Relaxed structures from a DFT study of Al on Si's site at the C core of the basal 30° Shockley partial in SiC (P63mc)

They can include metastable forms and reference structures, such as a clean host or a free molecule. Learned potentials proposed many of the starting structures, and made any amorphous part.

The defect in the dipole's cell (AlC448Si447, charge +1), relaxed in r2SCAN:
896
Lattice="19.1785 -20.1684 -0.681 18.2296 20.1684 0.7312 0 0 12.3107" pbc="T T T"
C 20.726 -0.31 0.028
Si 11.872 0.258 0.026
Si 17.147 0.313 0.037
Si 20.821 -2.2 0.142
C 15.403 -0.327 0.088
C 17.269 -17.956 0.183
Si 20.842 -17.334 0.191
C 20.888 -15.442 0.246
C 20.9 -5.351 0.246
Si 19.105 -4.728 0.231
C 19.06 -2.831 0.162
C 24.452 -2.791 0.199
Si 15.49 -2.216 0.191
Si 26.235 -2.169 0.234
C 15.553 -15.433 0.278
Si 19.119 -14.808 0.255
C 19.141 -12.912 0.287
C 24.5 -12.922 0.315
Si 15.589 -12.284 0.321
Si 20.929 -12.291 0.29
C 15.593 -10.403 0.322
C 20.933 -10.397 0.302
Si 17.371 -9.77 0.3
Si 22.715 -9.765 0.324
C 17.363 -7.878 0.284
C 22.707 -7.86 0.319
Si 15.582 -7.258 0.296
Si 20.918 -7.245 0.286
C 15.564 -5.374 0.27
Si 13.78 -4.751 0.306
Si 24.476 -4.702 0.283
C 13.744 -2.86 0.269
Si 10.253 -2.3 0.308
C 13.807 -12.903 0.36
C 10.257 -10.393 0.425
C 26.288 -10.401 0.385
Si 12.037 -9.77 0.373
C 12.033 -7.893 0.353
Si 10.252 -7.28 0.413
Si 26.285 -7.223 0.392
C 10.249 -5.414 0.414
C 26.282 -5.304 0.36
Si 28.072 -9.773 0.45
C 28.067 -7.855 0.474
Si 8.479 -4.77 0.492
Si 29.892 -4.709 0.532
C 8.485 -2.898 0.532
C 31.669 -5.346 0.587
C 29.926 -2.795 0.584
Si 5.002 -2.221 0.647
Al 8.678 0.246 0.611
C 3.216 -2.845 0.661
Si 31.748 -2.198 0.672
C 5.072 -0.33 0.748
C 31.844 -0.296 0.812
Si 3.332 0.31 0.774
Si 35.423 0.322 0.826
Si 30.129 0.377 0.865
C 3.426 2.202 0.874
Si 33.749 2.851 0.95
C 8.865 2.203 1.041
C 30.209 2.247 1.011
Si 7.076 2.79 0.957
C 7.085 4.699 1.002
Si 5.307 5.339 0.966
Si 7.113 7.857 1.042
Si 28.501 2.947 1.145
Si 10.697 5.299 1.129
Si 32.026 5.382 1.062
C 10.692 7.218 1.127
C 28.479 4.795 1.164
Si 26.705 5.424 1.248
C 26.709 7.293 1.235
Si 12.473 7.852 1.207
Si 28.487 7.91 1.172
C 12.466 9.757 1.215
Si 24.926 10.404 1.227
C 24.928 12.279 1.221
Si 12.473 12.919 1.243
C 24.999 2.268 1.334
C 12.499 4.687 1.263
C 23.183 4.757 1.33
Si 16.075 5.351 1.331
Si 21.399 5.379 1.349
C 16.054 7.248 1.285
C 21.385 7.267 1.313
Si 17.826 7.878 1.306
Si 23.152 7.902 1.287
C 17.818 9.767 1.292
C 23.15 9.776 1.266
Si 14.249 10.389 1.26
Si 19.596 10.402 1.292
C 14.252 12.294 1.278
C 19.602 12.293 1.298
Si 17.828 12.916 1.305
Si 23.158 12.911 1.268
C 17.85 14.806 1.334
C 23.172 14.788 1.298
Si 16.082 15.437 1.331
Si 21.411 15.433 1.333
C 14.346 2.192 1.426
C 19.711 2.217 1.437
Si 12.521 2.784 1.356
Si 17.916 2.839 1.433
Si 23.21 2.878 1.386
C 17.868 4.728 1.363
C 16.127 17.335 1.389
Si 17.924 17.964 1.409
Si 19.808 0.323 1.546
Si 25.093 0.395 1.487
C 17.996 19.859 1.488
C 18.067 -0.32 1.58
C 23.383 -0.294 1.555
Si 14.448 0.301 1.598
C 19.93 -17.958 1.715
Si 18.173 -17.326 1.731
C 16.398 -2.845 1.73
C 21.741 -2.818 1.702
Si 18.15 -2.209 1.688
Si 23.508 -2.188 1.704
C 12.664 -0.347 1.689
C 18.215 -15.438 1.787
Si 16.453 -14.801 1.817
Si 21.796 -14.816 1.795
C 16.472 -12.911 1.85
C 21.818 -12.914 1.827
Si 18.255 -12.288 1.831
C 18.261 -10.4 1.838
Si 20.04 -9.768 1.838
C 14.694 -7.88 1.844
C 20.032 -7.87 1.825
Si 18.248 -7.251 1.816
C 18.228 -5.363 1.781
C 23.584 -5.333 1.822
Si 16.44 -4.737 1.791
Si 21.782 -4.72 1.779
C 27.192 -2.74 1.837
Si 12.823 -2.227 1.8
Si 12.926 -12.271 1.909
Si 23.608 -12.295 1.851
C 12.927 -10.399 1.903
C 23.61 -10.395 1.87
Si 14.703 -9.768 1.864
Si 25.394 -9.765 1.915
C 25.388 -7.849 1.921
Si 12.912 -7.261 1.879
Si 23.597 -7.236 1.863
C 12.894 -5.378 1.862
Si 11.111 -4.748 1.934
Si 27.185 -4.681 1.91
C 11.065 -2.826 1.937
Si 9.364 -9.769 1.972
C 9.362 -7.899 1.958
Si 7.589 -7.27 2.018
Si 28.966 -7.233 2.03
C 7.597 -5.4 2.041
C 28.973 -5.318 2.043
Si 5.838 -4.746 2.102
Si 32.581 -4.725 2.149
Si 7.659 -2.237 2.125
Si 29.017 -2.187 2.115
C 5.87 -2.862 2.162
C 32.623 -2.822 2.209
Si 2.35 -2.207 2.211
Si 34.431 -2.202 2.252
C 7.766 -0.381 2.278
C 2.415 -0.313 2.29
C 29.15 -0.272 2.347
C 34.505 -0.305 2.348
Si 0.669 0.32 2.309
Si 6.027 0.281 2.292
Si 32.757 0.336 2.375
Si 4.351 2.818 2.431
C 6.122 2.179 2.453
C 32.843 2.221 2.482
C 4.393 4.716 2.488
Si 9.77 2.748 2.624
Si 31.107 2.876 2.555
C 9.799 4.67 2.646
C 31.124 4.753 2.606
Si 8.003 5.313 2.564
C 8.008 7.229 2.588
C 27.593 2.337 2.709
Si 29.372 5.419 2.69
C 29.374 7.289 2.699
Si 9.794 7.848 2.656
C 9.788 9.759 2.68
Si 11.57 10.39 2.744
Si 27.604 0.542 2.755
C 25.825 4.793 2.809
Si 13.393 5.329 2.802
C 13.377 7.234 2.762
C 24.043 7.284 2.825
Si 15.153 7.867 2.812
Si 20.491 7.889 2.849
Si 25.815 7.91 2.78
C 15.144 9.762 2.806
C 20.486 9.772 2.83
C 25.816 9.777 2.758
Si 16.925 10.396 2.828
Si 22.261 10.406 2.81
C 11.569 12.303 2.768
C 16.931 12.293 2.839
C 22.267 12.29 2.81
Si 15.153 12.915 2.826
Si 20.495 12.917 2.837
C 11.608 2.145 2.901
C 22.359 2.232 2.944
Si 25.82 2.938 2.852
C 15.194 4.716 2.871
C 20.529 4.738 2.9
Si 18.742 5.364 2.895
Si 24.045 5.407 2.854
C 18.722 7.257 2.852
C 15.175 14.81 2.854
C 20.515 14.802 2.866
Si 18.75 15.437 2.882
C 18.791 17.331 2.938
C 17.043 2.207 2.981
Si 15.238 2.824 2.953
Si 20.571 2.852 2.962
C 15.408 -0.333 3.131
C 20.71 -0.311 3.102
C 26.039 -0.267 3.083
Si 17.15 0.312 3.092
Si 22.447 0.34 3.068
C 19.056 -2.833 3.241
Si 20.815 -2.201 3.22
C 17.267 -17.955 3.258
Si 20.84 -17.332 3.267
C 20.887 -15.44 3.324
Si 19.118 -14.807 3.332
C 15.564 -5.375 3.344
C 20.898 -5.353 3.324
Si 19.103 -4.729 3.309
C 13.745 -2.865 3.326
C 24.445 -2.794 3.279
Si 15.49 -2.22 3.255
Si 26.225 -2.166 3.318
Si 11.783 0.261 3.289
C 15.552 -15.432 3.354
C 13.806 -12.902 3.436
C 19.141 -12.912 3.365
C 24.5 -12.922 3.392
Si 15.589 -12.283 3.396
Si 20.928 -12.29 3.367
C 15.593 -10.402 3.396
C 20.932 -10.397 3.38
Si 12.037 -9.77 3.448
Si 17.371 -9.77 3.377
Si 22.715 -9.766 3.402
C 12.034 -7.893 3.429
C 17.363 -7.878 3.36
C 22.706 -7.861 3.397
Si 15.582 -7.258 3.373
Si 20.918 -7.246 3.363
C 26.28 -5.305 3.441
Si 13.781 -4.754 3.378
Si 24.474 -4.703 3.363
C 10.257 -10.391 3.502
C 26.288 -10.401 3.464
Si 28.072 -9.773 3.529
Si 10.253 -7.281 3.48
Si 26.284 -7.223 3.471
C 10.249 -5.416 3.484
C 28.067 -7.854 3.552
Si 8.476 -4.786 3.58
Si 29.89 -4.703 3.613
C 8.475 -2.922 3.646
Si 10.225 -2.31 3.588
C 31.667 -5.344 3.665
C 3.215 -2.844 3.734
C 29.919 -2.786 3.665
Si 4.999 -2.216 3.716
Si 31.741 -2.193 3.751
C 5.062 -0.324 3.803
Si 3.324 0.313 3.837
Si 8.572 0.257 3.848
C 31.827 -0.291 3.892
Si 35.42 0.324 3.9
C 3.424 2.204 3.948
Si 30.102 0.381 3.986
Si 7.038 2.8 4.028
Si 33.747 2.852 4.026
Si 5.302 5.341 4.043
C 8.813 2.143 4.099
C 30.197 2.254 4.091
C 7.082 4.699 4.08
Si 32.024 5.383 4.14
Si 7.113 7.858 4.12
C 10.211 -0.503 4.16
Si 28.48 2.952 4.246
C 28.48 4.805 4.24
Si 10.701 5.305 4.205
C 10.694 7.221 4.207
Si 28.486 7.913 4.248
C 12.506 4.693 4.335
Si 26.706 5.428 4.328
C 26.709 7.297 4.312
Si 12.474 7.853 4.286
C 12.466 9.758 4.293
C 23.15 9.778 4.344
Si 14.249 10.391 4.338
Si 24.926 10.405 4.304
C 24.929 12.282 4.297
Si 12.472 12.921 4.321
Si 23.158 12.913 4.343
C 24.989 2.261 4.412
Si 12.534 2.797 4.426
C 17.867 4.726 4.441
C 23.181 4.757 4.409
Si 16.074 5.349 4.409
Si 21.398 5.379 4.427
C 16.053 7.247 4.363
C 21.384 7.267 4.39
Si 17.826 7.878 4.384
Si 23.151 7.904 4.366
C 17.818 9.767 4.37
Si 19.596 10.402 4.37
C 14.252 12.295 4.356
C 19.602 12.294 4.376
Si 17.828 12.916 4.383
C 17.85 14.806 4.412
C 23.172 14.791 4.371
Si 16.082 15.438 4.408
Si 21.411 15.434 4.409
C 14.362 2.194 4.498
C 19.709 2.216 4.517
Si 17.914 2.837 4.511
Si 23.209 2.876 4.464
C 16.127 17.335 4.464
Si 17.923 17.964 4.486
C 23.35 -0.294 4.616
Si 19.798 0.321 4.625
Si 25.068 0.375 4.568
C 17.994 19.86 4.564
C 12.848 -0.365 4.744
C 18.049 -0.32 4.66
Si 14.536 0.299 4.661
C 19.931 -17.959 4.792
Si 18.172 -17.327 4.808
C 16.387 -2.842 4.808
C 21.733 -2.822 4.779
Si 18.143 -2.209 4.766
Si 23.496 -2.184 4.78
C 18.215 -15.438 4.865
Si 16.451 -14.801 4.894
Si 21.793 -14.812 4.874
C 16.47 -12.91 4.927
C 21.817 -12.913 4.905
Si 18.255 -12.288 4.909
Si 23.608 -12.297 4.93
C 18.26 -10.4 4.915
C 23.61 -10.396 4.948
Si 14.709 -9.773 4.941
Si 20.04 -9.768 4.916
C 14.707 -7.893 4.922
C 20.031 -7.871 4.903
Si 18.246 -7.252 4.894
Si 23.597 -7.237 4.94
C 12.929 -5.418 4.939
C 18.224 -5.363 4.859
C 23.582 -5.337 4.9
Si 16.435 -4.736 4.869
Si 21.78 -4.721 4.857
C 27.192 -2.738 4.913
Si 12.872 -2.258 4.874
Si 12.927 -12.268 4.986
C 12.929 -10.396 4.98
Si 25.394 -9.765 4.994
C 9.365 -7.892 5.035
C 25.388 -7.849 5
Si 12.93 -7.282 4.957
Si 11.153 -4.834 5.01
Si 27.186 -4.674 4.988
C 11.169 -3.007 5.009
Si 9.366 -9.766 5.05
Si 7.588 -7.274 5.098
Si 28.966 -7.231 5.107
C 7.589 -5.407 5.121
C 28.973 -5.317 5.121
Si 5.829 -4.752 5.18
Si 32.583 -4.724 5.225
C 5.842 -2.869 5.24
Si 7.604 -2.246 5.197
Si 29.015 -2.159 5.207
C 32.627 -2.822 5.282
Si 2.354 -2.207 5.288
Si 34.432 -2.202 5.327
C 7.612 -0.356 5.317
C 2.426 -0.312 5.369
C 34.511 -0.304 5.419
Si 0.672 0.319 5.386
Si 5.926 0.301 5.373
Si 32.767 0.337 5.448
C 29.141 -0.256 5.472
C 6.099 2.19 5.532
Si 4.336 2.83 5.511
C 32.844 2.223 5.556
Si 31.105 2.877 5.631
C 4.388 4.722 5.566
Si 8.005 5.307 5.64
Si 9.796 2.737 5.691
C 9.8 4.656 5.709
C 31.125 4.756 5.682
C 8.01 7.224 5.665
Si 9.795 7.848 5.734
C 27.586 2.376 5.781
Si 29.375 5.43 5.763
C 13.377 7.232 5.841
C 29.377 7.297 5.774
C 9.788 9.758 5.758
C 25.816 9.78 5.835
Si 11.57 10.39 5.822
C 11.569 12.303 5.845
C 10.245 -0.515 5.899
Si 25.83 2.941 5.916
C 25.82 4.801 5.885
Si 13.393 5.326 5.883
Si 24.046 5.409 5.931
C 18.723 7.257 5.93
C 24.042 7.287 5.902
Si 15.153 7.866 5.89
Si 20.492 7.889 5.927
Si 25.815 7.913 5.857
C 15.144 9.761 5.883
C 20.486 9.772 5.908
Si 16.925 10.395 5.906
Si 22.261 10.407 5.888
C 16.93 12.293 5.917
C 22.268 12.292 5.887
Si 15.153 12.915 5.904
Si 20.496 12.918 5.915
C 15.175 14.81 5.931
C 20.516 14.803 5.944
C 11.641 2.155 5.958
C 22.361 2.23 6.024
Si 15.235 2.823 6.034
Si 20.574 2.851 6.041
C 15.193 4.714 5.952
C 20.53 4.737 5.978
Si 18.743 5.364 5.972
Si 18.751 15.438 5.96
C 18.793 17.332 6.015
C 25.946 -0.285 6.089
Si 22.447 0.338 6.141
Si 27.581 0.559 6.137
C 17.042 2.207 6.063
C 15.403 -0.329 6.24
C 20.71 -0.313 6.181
Si 11.869 0.265 6.197
Si 17.149 0.312 6.191
C 17.267 -17.956 6.335
Si 20.838 -17.333 6.347
C 19.055 -2.834 6.317
Si 15.492 -2.218 6.346
Si 20.814 -2.202 6.297
C 15.552 -15.432 6.431
C 20.887 -15.441 6.402
Si 19.117 -14.808 6.41
C 19.141 -12.913 6.443
Si 20.928 -12.291 6.446
C 17.363 -7.878 6.439
Si 20.918 -7.247 6.441
C 15.565 -5.375 6.425
C 20.898 -5.354 6.402
Si 19.103 -4.73 6.386
Si 24.47 -4.704 6.44
C 13.747 -2.863 6.423
C 24.431 -2.802 6.353
Si 26.203 -2.15 6.373
C 13.806 -12.901 6.514
C 24.503 -12.927 6.47
Si 15.588 -12.283 6.475
C 15.593 -10.402 6.477
C 20.932 -10.397 6.458
C 26.288 -10.403 6.541
Si 12.038 -9.77 6.528
Si 17.371 -9.77 6.456
Si 22.715 -9.766 6.481
C 12.034 -7.893 6.508
C 22.706 -7.862 6.476
Si 15.583 -7.258 6.452
Si 26.284 -7.22 6.549
C 26.279 -5.301 6.518
Si 13.782 -4.754 6.462
Si 10.25 -2.318 6.484
C 10.258 -10.391 6.58
Si 28.071 -9.772 6.606
C 28.067 -7.854 6.629
Si 10.253 -7.283 6.568
C 10.25 -5.417 6.569
Si 8.479 -4.783 6.646
C 31.671 -5.347 6.742
Si 29.896 -4.704 6.688
C 8.488 -2.91 6.687
C 29.935 -2.796 6.738
C 3.216 -2.844 6.816
Si 4.999 -2.219 6.804
Si 31.754 -2.193 6.827
Si 8.665 0.246 6.755
C 5.067 -0.327 6.907
Si 3.323 0.312 6.932
C 31.874 -0.295 6.966
Si 35.419 0.323 6.976
Si 30.15 0.356 7.036
C 3.423 2.203 7.029
Si 7.053 2.782 7.101
Si 33.747 2.851 7.102
Si 5.307 5.334 7.121
C 8.851 2.115 7.155
C 30.202 2.248 7.165
C 7.092 4.685 7.156
Si 32.024 5.384 7.216
Si 7.114 7.855 7.198
Si 28.487 2.985 7.295
C 28.49 4.831 7.317
Si 10.698 5.293 7.283
C 10.692 7.213 7.282
Si 28.488 7.912 7.326
C 12.501 4.685 7.417
Si 26.709 5.431 7.4
C 16.055 7.248 7.44
C 26.709 7.3 7.389
Si 12.473 7.851 7.363
Si 23.151 7.903 7.443
C 12.465 9.756 7.37
C 17.818 9.767 7.447
C 23.15 9.777 7.422
Si 14.249 10.389 7.416
Si 19.596 10.402 7.448
Si 24.925 10.404 7.383
C 14.252 12.293 7.433
C 24.928 12.279 7.376
Si 12.473 12.92 7.398
Si 23.158 12.913 7.423
C 25.001 2.255 7.488
Si 12.524 2.784 7.512
Si 23.219 2.872 7.541
C 17.869 4.727 7.518
C 23.184 4.754 7.486
Si 16.077 5.351 7.486
Si 21.4 5.378 7.505
C 21.385 7.266 7.468
Si 17.827 7.878 7.462
C 19.602 12.294 7.453
Si 17.828 12.916 7.46
C 17.85 14.806 7.489
C 23.172 14.792 7.453
Si 16.082 15.438 7.485
Si 21.41 15.434 7.488
C 16.126 17.336 7.541
Si 25.07 0.362 7.626
C 14.347 2.191 7.58
C 19.713 2.216 7.595
Si 17.918 2.839 7.589
Si 17.921 17.964 7.562
C 17.991 19.86 7.64
C 18.07 -0.321 7.737
C 23.352 -0.298 7.709
Si 19.811 0.322 7.704
Si 18.151 -2.21 7.845
C 12.675 -0.353 7.839
Si 14.457 0.298 7.753
C 19.928 -17.959 7.87
Si 18.171 -17.327 7.886
C 18.214 -15.439 7.943
C 18.228 -5.364 7.937
Si 16.441 -4.738 7.947
Si 21.78 -4.721 7.935
C 16.399 -2.846 7.886
C 21.733 -2.823 7.859
Si 23.498 -2.188 7.858
Si 16.451 -14.802 7.972
Si 21.797 -14.817 7.951
C 16.471 -12.912 8.005
C 21.819 -12.916 7.982
Si 18.255 -12.288 7.986
Si 23.609 -12.298 8.007
C 18.26 -10.401 7.993
C 23.61 -10.397 8.025
Si 14.704 -9.768 8.019
Si 20.04 -9.768 7.994
C 14.696 -7.881 8
C 20.032 -7.871 7.982
Si 12.914 -7.264 8.035
Si 18.248 -7.252 7.972
Si 23.597 -7.236 8.019
C 12.898 -5.382 8.017
C 23.582 -5.335 7.98
C 27.206 -2.719 7.98
Si 12.83 -2.235 7.955
Si 12.927 -12.269 8.065
C 12.929 -10.398 8.058
Si 9.364 -9.772 8.128
Si 25.394 -9.766 8.071
C 9.362 -7.902 8.112
C 25.388 -7.849 8.077
Si 11.115 -4.76 8.091
Si 27.191 -4.665 8.061
C 11.074 -2.842 8.091
Si 7.589 -7.274 8.174
Si 28.967 -7.231 8.184
C 7.597 -5.405 8.195
C 28.975 -5.317 8.197
Si 5.839 -4.747 8.258
Si 32.584 -4.726 8.303
C 5.875 -2.857 8.316
Si 7.669 -2.257 8.271
Si 29.052 -2.168 8.278
C 7.83 -0.369 8.347
C 32.63 -2.824 8.364
Si 2.346 -2.207 8.366
Si 34.435 -2.202 8.407
C 2.407 -0.313 8.443
Si 6.029 0.281 8.439
C 34.52 -0.306 8.504
Si 0.663 0.32 8.463
Si 32.776 0.333 8.53
Si 27.646 0.555 8.516
C 29.28 -0.291 8.573
C 6.128 2.172 8.607
C 32.849 2.221 8.635
Si 4.35 2.815 8.588
C 4.396 4.712 8.644
Si 31.109 2.874 8.701
Si 8.004 5.303 8.72
C 8.01 7.221 8.742
Si 9.782 2.718 8.791
C 9.795 4.644 8.788
C 31.127 4.754 8.761
Si 29.377 5.429 8.844
Si 9.794 7.846 8.81
C 9.788 9.757 8.834
C 27.626 2.373 8.861
C 13.378 7.233 8.917
C 29.377 7.297 8.858
Si 25.816 7.91 8.934
C 25.816 9.777 8.914
Si 11.57 10.389 8.899
C 11.57 12.302 8.923
Si 25.854 2.933 8.986
C 15.195 4.715 9.025
C 25.83 4.795 8.959
Si 13.395 5.328 8.958
Si 24.051 5.405 9.006
C 18.723 7.256 9.008
C 24.044 7.283 8.98
Si 15.154 7.866 8.967
Si 20.492 7.888 9.004
C 15.145 9.761 8.961
C 20.486 9.771 8.986
Si 16.925 10.395 8.983
Si 22.261 10.406 8.965
C 16.931 12.293 8.995
C 22.267 12.29 8.964
Si 15.154 12.914 8.981
Si 20.495 12.917 8.992
C 15.177 14.809 9.009
C 20.514 14.802 9.021
Si 18.749 15.437 9.037
C 11.615 2.134 9.052
C 17.045 2.207 9.136
C 22.365 2.23 9.102
Si 15.24 2.825 9.108
Si 20.575 2.851 9.119
C 20.531 4.737 9.056
Si 18.743 5.363 9.05
C 18.789 17.331 9.092
C 26.077 -0.244 9.198
Si 17.156 0.312 9.248
Si 22.456 0.34 9.225
C 15.419 -0.333 9.284
C 20.717 -0.311 9.269
C 17.269 -17.957 9.415
Si 20.842 -17.334 9.423
C 19.057 -2.832 9.399
C 24.453 -2.787 9.427
Si 15.493 -2.22 9.411
Si 20.817 -2.201 9.378
Si 26.236 -2.135 9.45
Si 11.802 0.248 9.439
C 15.553 -15.433 9.51
C 20.888 -15.442 9.479
Si 19.118 -14.808 9.487
C 19.141 -12.913 9.52
C 24.501 -12.925 9.548
Si 20.929 -12.291 9.523
C 20.933 -10.398 9.535
Si 17.371 -9.77 9.533
C 17.364 -7.879 9.516
Si 15.583 -7.259 9.53
Si 20.918 -7.246 9.52
C 15.566 -5.376 9.5
C 20.899 -5.352 9.481
Si 13.783 -4.756 9.535
Si 19.104 -4.729 9.466
Si 24.479 -4.697 9.515
C 13.749 -2.868 9.481
C 13.806 -12.903 9.593
Si 15.589 -12.284 9.552
C 15.593 -10.403 9.552
C 26.289 -10.403 9.618
Si 12.038 -9.772 9.604
Si 22.715 -9.766 9.558
C 12.035 -7.896 9.585
C 22.706 -7.861 9.553
Si 10.253 -7.287 9.636
Si 26.285 -7.22 9.624
C 10.249 -5.426 9.638
C 26.283 -5.3 9.591
C 10.258 -10.392 9.659
Si 28.072 -9.773 9.683
C 28.067 -7.854 9.706
Si 8.478 -4.792 9.734
Si 10.236 -2.324 9.736
C 31.673 -5.35 9.82
Si 29.897 -4.712 9.767
C 8.48 -2.93 9.791
C 29.938 -2.808 9.823
C 3.215 -2.845 9.887
Si 4.999 -2.219 9.874
Si 31.757 -2.195 9.909
C 5.062 -0.327 9.942
Si 8.6 0.24 10.009
Si 3.324 0.311 9.985
C 31.877 -0.296 10.059
Si 35.424 0.322 10.059
Si 30.154 0.361 10.093
C 3.427 2.202 10.104
C 30.22 2.242 10.247
Si 7.047 2.79 10.191
Si 33.749 2.85 10.181
C 7.086 4.692 10.236
Si 5.306 5.337 10.201
C 10.244 -0.521 10.287
C 8.821 2.129 10.26
Si 32.025 5.382 10.294
Si 7.114 7.855 10.276
Si 28.508 2.951 10.359
C 28.488 4.805 10.401
Si 10.701 5.297 10.357
C 10.694 7.217 10.356
Si 12.474 7.851 10.439
Si 28.488 7.911 10.406
C 12.466 9.756 10.448
C 12.507 4.69 10.487
Si 26.712 5.424 10.476
C 16.053 7.247 10.518
C 21.386 7.266 10.546
C 26.71 7.294 10.467
Si 17.826 7.878 10.539
Si 23.152 7.902 10.52
C 17.818 9.766 10.525
C 23.15 9.776 10.499
Si 14.249 10.389 10.493
Si 19.596 10.401 10.525
Si 24.926 10.404 10.46
C 14.253 12.292 10.511
C 19.603 12.293 10.531
C 24.929 12.281 10.453
Si 12.474 12.918 10.476
Si 17.828 12.916 10.538
Si 23.158 12.912 10.498
C 23.172 14.789 10.525
C 25.007 2.27 10.561
Si 12.537 2.794 10.584
Si 23.218 2.877 10.616
C 17.867 4.726 10.597
C 23.185 4.756 10.563
Si 16.074 5.349 10.564
Si 21.401 5.379 10.581
C 17.85 14.806 10.567
Si 16.082 15.437 10.564
Si 21.41 15.433 10.563
C 16.127 17.335 10.622
Si 17.923 17.964 10.642
Si 25.116 0.397 10.679
C 14.366 2.194 10.651
C 19.711 2.216 10.672
Si 17.914 2.837 10.667
C 17.996 19.859 10.723
C 18.053 -0.318 10.819
C 23.398 -0.291 10.787
Si 14.548 0.301 10.813
Si 19.803 0.322 10.784
C 19.933 -17.96 10.948
C 21.745 -2.817 10.935
Si 18.145 -2.208 10.923
Si 23.515 -2.185 10.933
C 12.871 -0.363 10.889
Si 18.174 -17.328 10.964
C 18.216 -15.439 11.021
Si 16.452 -14.802 11.05
Si 21.795 -14.814 11.029
Si 18.246 -7.251 11.05
C 18.225 -5.362 11.015
Si 16.436 -4.735 11.025
Si 21.785 -4.718 11.012
C 16.388 -2.841 10.965
Si 12.871 -2.256 11.027
C 16.471 -12.911 11.083
C 21.818 -12.914 11.06
Si 12.926 -12.271 11.143
Si 18.255 -12.288 11.064
Si 23.608 -12.297 11.085
C 12.928 -10.399 11.136
C 18.26 -10.401 11.071
C 23.61 -10.395 11.103
Si 14.709 -9.775 11.097
Si 20.04 -9.768 11.071
Si 25.394 -9.765 11.147
C 14.707 -7.895 11.077
C 20.031 -7.87 11.059
Si 12.931 -7.285 11.113
Si 23.598 -7.234 11.095
C 12.932 -5.423 11.095
C 23.586 -5.332 11.055
Si 27.188 -4.675 11.138
C 27.199 -2.732 11.063
Si 9.365 -9.767 11.207
C 9.365 -7.893 11.192
C 25.389 -7.848 11.153
Si 11.155 -4.842 11.163
C 11.174 -3.025 11.155
Si 7.588 -7.272 11.254
Si 28.966 -7.234 11.262
C 7.59 -5.406 11.277
C 28.974 -5.321 11.275
Si 5.827 -4.755 11.335
Si 7.598 -2.247 11.34
Si 29.028 -2.186 11.342
Si 32.584 -4.727 11.382
C 5.836 -2.881 11.394
C 32.63 -2.826 11.444
Si 2.356 -2.208 11.444
C 7.588 -0.402 11.384
Si 34.435 -2.203 11.487
C 2.431 -0.313 11.522
Si 0.676 0.318 11.543
Si 5.945 0.287 11.517
C 29.18 -0.277 11.581
C 34.519 -0.307 11.586
Si 32.777 0.333 11.607
C 6.111 2.183 11.691
C 32.851 2.22 11.717
Si 4.347 2.824 11.669
C 4.39 4.719 11.722
Si 31.116 2.876 11.778
C 31.128 4.752 11.84
Si 8.007 5.307 11.799
C 8.01 7.225 11.82
Si 27.621 0.541 11.899
C 27.604 2.336 11.929
Si 9.798 2.739 11.875
C 9.805 4.665 11.86
Si 29.376 5.421 11.92
C 29.376 7.29 11.936
Si 9.795 7.846 11.887
C 9.788 9.758 11.912
C 10.298 -0.539 11.979
C 25.829 4.792 12.039
Si 13.391 5.325 12.039
C 13.375 7.231 11.996
Si 15.153 7.865 12.045
Si 25.817 7.91 12.012
C 15.144 9.76 12.039
C 25.817 9.778 11.991
Si 11.57 10.389 11.977
Si 22.261 10.407 12.043
C 11.57 12.302 12
C 22.268 12.291 12.042
C 11.649 2.157 12.113
Si 25.829 2.938 12.072
C 15.192 4.715 12.107
C 20.531 4.737 12.132
Si 18.743 5.363 12.127
Si 24.048 5.406 12.085
C 18.723 7.257 12.085
C 24.045 7.283 12.058
Si 20.492 7.889 12.082
C 20.486 9.772 12.063
Si 16.925 10.395 12.061
C 16.931 12.292 12.072
Si 15.154 12.914 12.059
Si 20.496 12.918 12.07
C 15.176 14.809 12.088
C 20.516 14.802 12.099
Si 18.751 15.437 12.115
C 17.041 2.208 12.218
C 22.367 2.232 12.176
Si 15.235 2.824 12.189
Si 20.575 2.851 12.195
C 18.794 17.332 12.171
C 26.069 -0.262 12.322
Si 22.467 0.342 12.298
